Relaxed surfaces of TiAlZn2Pt4 (P4/mmm)

Miller indices refer to the conventional cell with roughly a = 4.0 Å, c = 7.2 Å. A slab's termination, or an adsorbate's site, needn't be the most stable one. Unless it was free, the lattice is the bulk crystal's, which may come from another functional.

A (112) slab (5 Al, 20 Pt, 5 Ti and 10 Zn atoms), relaxed in PBEsol:
40
Lattice="5.5955 0 0 0 9.1907 0 0 0 23.6081" pbc="T T F"
Zn 2.798 1.925 7.162
Zn 2.798 6.522 7.222
Al 0 1.901 7.39
Pt 1.391 4.198 7.356
Pt 4.204 4.198 7.356
Ti 0 6.573 7.396
Pt 1.425 8.844 7.508
Pt 4.17 8.844 7.508
Ti 2.798 4.138 9.463
Zn 0 4.154 9.548
Pt 1.412 1.868 9.6
Pt 4.183 1.868 9.6
Pt 1.4 6.495 9.565
Pt 4.195 6.495 9.565
Zn 0 8.768 9.63
Al 2.798 8.771 9.643
Pt 1.402 0.051 11.844
Pt 4.193 0.051 11.844
Ti 0 2.378 11.804
Zn 2.798 2.378 11.804
Pt 1.402 4.704 11.764
Pt 4.193 4.704 11.764
Al 0 6.973 11.804
Zn 2.798 6.973 11.804
Pt 1.412 2.887 14.008
Pt 4.183 2.887 14.008
Zn 0 5.178 13.978
Al 2.798 5.175 13.965
Pt 1.4 7.451 14.043
Pt 4.195 7.451 14.043
Zn 0 0.601 14.06
Ti 2.798 0.617 14.146
Pt 1.425 5.102 16.1
Pt 4.17 5.102 16.1
Al 0 2.854 16.218
Ti 0 7.373 16.212
Pt 1.391 0.557 16.252
Pt 4.204 0.557 16.252
Zn 2.798 2.83 16.446
Zn 2.798 7.424 16.386

A (113) slab (12 Al, 48 Pt, 12 Ti and 24 Zn atoms), relaxed in PBEsol:
96
Lattice="5.5955 0 0 0 22.2357 0 0 0 25.7086" pbc="T T F"
Zn 2.798 1.23 7.524
Al 0 1.266 7.622
Pt 1.397 3.352 7.917
Pt 4.198 3.352 7.917
Pt 1.392 14.176 8.009
Pt 4.204 14.176 8.009
Zn 2.798 5.548 8.111
Zn 0 16.344 8.141
Ti 0 5.553 8.314
Ti 2.798 16.234 8.569
Zn 0 20.556 8.685
Zn 2.798 9.788 8.771
Pt 1.433 7.621 8.905
Pt 4.162 7.621 8.905
Pt 1.364 18.408 9.005
Pt 4.231 18.408 9.005
Al 0 9.693 9.173
Al 2.798 20.473 9.218
Pt 1.4 0.366 9.572
Pt 4.196 0.366 9.572
Pt 1.39 11.75 9.687
Pt 4.205 11.75 9.687
Ti 2.798 2.72 10.005
Zn 0 2.671 10.062
Ti 0 13.964 10.055
Zn 2.798 13.899 10.184
Pt 1.398 5.001 10.441
Pt 4.198 5.001 10.441
Pt 1.396 16.138 10.79
Pt 4.2 16.138 10.79
Zn 0 7.226 10.993
Al 2.798 7.235 11.023
Zn 2.798 18.338 11.145
Al 0 18.334 11.156
Pt 1.412 9.463 11.44
Pt 4.184 9.463 11.44
Pt 1.383 20.526 11.525
Pt 4.213 20.526 11.525
Ti 0 0.551 11.933
Zn 2.798 0.561 11.866
Zn 0 11.696 11.937
Ti 2.798 11.674 11.945
Pt 1.404 2.853 12.308
Pt 4.192 2.853 12.308
Pt 1.395 13.916 12.46
Pt 4.2 13.916 12.46
Al 0 5.093 12.689
Zn 2.798 5.087 12.683
Al 2.798 16.145 13.02
Zn 0 16.151 13.026
Pt 1.403 7.322 13.249
Pt 4.193 7.322 13.249
Pt 1.394 18.386 13.401
Pt 4.201 18.386 13.401
Zn 2.798 9.543 13.772
Ti 0 9.564 13.763
Zn 0 20.677 13.843
Ti 2.798 20.687 13.776
Pt 1.415 0.712 14.184
Pt 4.18 0.712 14.184
Pt 1.386 11.775 14.269
Pt 4.209 11.775 14.269
Zn 0 2.9 14.563
Al 2.798 2.905 14.552
Al 0 14.003 14.686
Zn 2.798 14.012 14.716
Pt 1.402 5.1 14.918
Pt 4.193 5.1 14.918
Pt 1.4 16.238 15.267
Pt 4.196 16.238 15.267
Zn 0 7.339 15.525
Zn 2.798 18.567 15.647
Ti 2.798 7.274 15.653
Ti 0 18.518 15.704
Pt 1.408 9.489 16.021
Pt 4.188 9.489 16.021
Pt 1.398 20.872 16.137
Pt 4.198 20.872 16.137
Al 0 0.765 16.49
Al 2.798 11.545 16.536
Pt 1.433 2.831 16.704
Pt 4.162 2.831 16.704
Pt 1.364 13.617 16.804
Pt 4.231 13.617 16.804
Zn 0 11.45 16.938
Zn 2.798 0.683 17.024
Ti 0 5.004 17.14
Ti 2.798 15.685 17.395
Zn 2.798 4.894 17.568
Zn 0 15.69 17.598
Pt 1.406 7.062 17.7
Pt 4.19 7.062 17.7
Pt 1.401 17.886 17.791
Pt 4.195 17.886 17.791
Al 2.798 19.972 18.086
Zn 0 20.008 18.185

A (001) slab (4 Al, 16 Pt, 4 Ti and 8 Zn atoms), relaxed in PBEsol:
32
Lattice="5.5955 0 0 0 5.5955 0 0 0 29.2822" pbc="T T F"
Zn 0 0 7.573
Al 2.798 0 7.657
Pt 1.412 1.437 9.223
Pt 4.184 1.437 9.223
Pt 1.412 4.158 9.223
Pt 4.184 4.158 9.223
Ti 0 0 10.93
Zn 2.798 0 11.012
Zn 0 2.798 11.025
Ti 2.798 2.798 10.999
Pt 1.395 1.393 12.841
Pt 4.201 1.393 12.841
Pt 1.395 4.203 12.841
Pt 4.201 4.203 12.841
Al 2.798 0 14.635
Al 0 2.798 14.647
Zn 2.798 2.798 14.631
Zn 0 0 14.651
Pt 1.403 1.405 16.441
Pt 4.193 1.405 16.441
Pt 1.403 4.191 16.441
Pt 4.193 4.191 16.441
Ti 0 0 18.283
Zn 2.798 0 18.257
Zn 0 2.798 18.27
Ti 2.798 2.798 18.352
Pt 1.386 1.361 20.059
Pt 4.209 1.361 20.059
Pt 1.386 4.235 20.059
Pt 4.209 4.235 20.059
Al 0 2.798 21.626
Zn 2.798 2.798 21.71

A (111) slab (8 Al, 32 Pt, 8 Ti and 16 Zn atoms), relaxed in PBEsol:
64
Lattice="5.5955 0 0 0 15.6189 0 0 0 25.1481" pbc="T T F"
Zn 0 3.444 7.368
Al 2.798 3.357 7.544
Pt 1.368 1.392 8.117
Pt 4.227 1.392 8.117
Pt 1.451 8.986 8.128
Pt 4.145 8.986 8.128
Zn 2.798 6.797 8.349
Zn 0 14.754 8.403
Ti 2.798 14.839 8.652
Ti 0 7.049 8.755
Pt 1.392 4.743 9.184
Pt 4.204 4.743 9.184
Pt 1.406 12.735 9.294
Pt 4.19 12.735 9.294
Zn 0 10.524 9.565
Al 2.798 10.509 9.761
Al 0 2.475 10.031
Zn 2.798 2.46 10.035
Pt 1.396 0.213 10.651
Pt 4.2 0.213 10.651
Pt 1.405 8.103 10.712
Pt 4.19 8.103 10.712
Ti 2.798 5.856 11.167
Ti 0 13.633 11.245
Zn 0 5.836 11.264
Zn 2.798 13.622 11.337
Pt 1.385 11.348 11.837
Pt 4.21 11.348 11.837
Pt 1.397 3.65 11.884
Pt 4.198 3.65 11.884
Zn 0 1.376 12.567
Al 2.798 1.377 12.587
Al 0 9.23 12.561
Zn 2.798 9.231 12.581
Pt 1.401 6.957 13.264
Pt 4.195 6.957 13.264
Pt 1.412 14.878 13.311
Pt 4.183 14.878 13.311
Zn 0 12.604 13.811
Zn 2.798 4.772 13.884
Ti 2.798 12.593 13.903
Ti 0 4.751 13.981
Pt 1.392 2.505 14.436
Pt 4.203 2.505 14.436
Pt 1.402 10.394 14.497
Pt 4.193 10.394 14.497
Zn 0 8.148 15.113
Al 2.798 8.133 15.117
Al 0 0.099 15.387
Zn 2.798 0.084 15.583
Pt 1.392 13.491 15.854
Pt 4.204 13.491 15.854
Pt 1.406 5.864 15.965
Pt 4.19 5.864 15.965
Ti 2.798 3.559 16.393
Ti 0 11.387 16.497
Zn 2.798 11.473 16.745
Zn 0 3.81 16.799
Pt 1.347 1.621 17.02
Pt 4.249 1.621 17.02
Pt 1.43 9.215 17.031
Pt 4.166 9.215 17.031
Al 0 7.251 17.604
Zn 2.798 7.164 17.78
